Relaxed surfaces of SrAg2Mg4 (I4/mmm)

Miller indices refer to the conventional cell with roughly a = 7.5 Å, c = 5.7 Å. A slab's termination, or an adsorbate's site, needn't be the most stable one. Unless it was free, the lattice is the bulk crystal's, which may come from another functional.

A (110) slab (8 Ag, 16 Mg and 4 Sr atoms), relaxed in RPBE with the first 6 atoms held:
28
Lattice="6.1354 0 0 0.4823 10.3335 0 0 0 26.1652" pbc="T T F"
Mg 1.835 1.004 13.083
Sr 4.722 2.583 13.083
Mg 1.474 4.163 13.083
Mg 5.144 6.171 13.083
Sr 1.896 7.75 13.083
Mg 4.782 9.329 13.083
Sr 1.673 1.263 7.82
Mg 5.207 9.457 8.329
Mg 5.469 6.264 8.399
Mg 2.136 8.056 9.318
Mg 4.754 2.569 9.521
Mg 3.164 5.172 10.506
Ag 3.131 0.067 10.636
Ag 1.737 2.615 10.722
Ag 6.229 4.976 10.713
Ag 4.828 7.725 10.723
Mg 0.063 0.039 10.824
Mg 0.063 0.039 15.341
Ag 1.737 2.615 15.443
Ag 4.828 7.725 15.443
Ag 3.131 0.067 15.529
Ag 6.229 4.976 15.452
Mg 3.164 5.172 15.66
Mg 4.754 2.569 16.644
Mg 2.136 8.056 16.847
Mg 5.469 6.264 17.766
Mg 5.207 9.457 17.837
Sr 1.673 1.263 18.345

A (110) slab with Cl added as an adsorbate (8 Ag, 1 Cl, 16 Mg and 4 Sr atoms), relaxed in RPBE with the first 17 atoms held:
29
Lattice="6.1354 0 0 0.4823 10.3335 0 0 0 26.1652" pbc="T T F"
Sr 1.673 1.263 6.57
Mg 5.469 6.264 7.149
Mg 5.207 9.457 7.079
Mg 2.136 8.056 8.068
Mg 4.754 2.569 8.271
Mg 3.164 5.172 9.256
Ag 3.131 0.067 9.386
Ag 1.737 2.615 9.472
Ag 6.229 4.976 9.463
Ag 4.828 7.725 9.473
Mg 0.063 0.039 9.574
Mg 1.835 1.004 11.833
Sr 4.722 2.583 11.833
Mg 1.474 4.163 11.833
Mg 5.144 6.171 11.833
Sr 1.896 7.75 11.833
Mg 4.782 9.329 11.833
Mg 0.043 0.072 14.199
Ag 1.713 2.608 14.217
Ag 0.252 5.132 14.176
Ag 3.13 0.061 14.332
Mg 3.202 5.165 14.316
Ag 4.814 7.734 14.272
Mg 4.892 2.723 15.36
Mg 1.928 7.906 15.483
Mg 5.335 6.037 16.533
Mg 5.184 9.289 16.666
Sr 1.795 1.213 17.192
Cl 4.271 10.248 18.768

A (110) slab with OH added as an adsorbate (8 Ag, 1 H, 16 Mg, 1 O and 4 Sr atoms), relaxed in RPBE with the first 17 atoms held:
30
Lattice="6.1354 0 0 0.4823 10.3335 0 0 0 26.1652" pbc="T T F"
Sr 1.673 1.263 6.57
Mg 5.469 6.264 7.149
Mg 5.207 9.457 7.079
Mg 2.136 8.056 8.068
Mg 4.754 2.569 8.271
Mg 3.164 5.172 9.256
Ag 3.131 0.067 9.386
Ag 1.737 2.615 9.472
Ag 6.229 4.976 9.463
Ag 4.828 7.725 9.473
Mg 0.063 0.039 9.574
Mg 1.835 1.004 11.833
Sr 4.722 2.583 11.833
Mg 1.474 4.163 11.833
Mg 5.144 6.171 11.833
Sr 1.896 7.75 11.833
Mg 4.782 9.329 11.833
Mg 0.023 0.067 14.224
Ag 1.683 2.602 14.203
Ag 0.276 5.17 14.186
Ag 3.107 0.046 14.272
Mg 3.218 5.144 14.315
Ag 4.818 7.742 14.29
Mg 4.944 2.742 15.403
Mg 1.838 7.837 15.45
Mg 5.3 6.025 16.555
Mg 5.113 9.315 16.711
Sr 1.891 1.183 17.182
O 3.962 10.049 18.181
H 3.84 9.46 18.941

A (110) slab (8 Ag, 16 Mg and 4 Sr atoms), relaxed in RPBE with the first 17 atoms held:
28
Lattice="6.1354 0 0 0.4823 10.3335 0 0 0 26.1652" pbc="T T F"
Sr 1.673 1.263 6.57
Mg 5.469 6.264 7.149
Mg 5.207 9.457 7.079
Mg 2.136 8.056 8.068
Mg 4.754 2.569 8.271
Mg 3.164 5.172 9.256
Ag 3.131 0.067 9.386
Ag 1.737 2.615 9.472
Ag 6.229 4.976 9.463
Ag 4.828 7.725 9.473
Mg 0.063 0.039 9.574
Mg 1.835 1.004 11.833
Sr 4.722 2.583 11.833
Mg 1.474 4.163 11.833
Mg 5.144 6.171 11.833
Sr 1.896 7.75 11.833
Mg 4.782 9.329 11.833
Mg 0.052 0.049 14.114
Ag 1.7 2.609 14.19
Ag 6.311 5.062 14.215
Ag 4.821 7.72 14.21
Ag 3.127 0.07 14.295
Mg 3.185 5.152 14.365
Mg 4.804 2.64 15.421
Mg 2.059 7.97 15.555
Mg 5.36 6.186 16.549
Mg 5.189 9.406 16.604
Sr 1.696 1.246 17.099
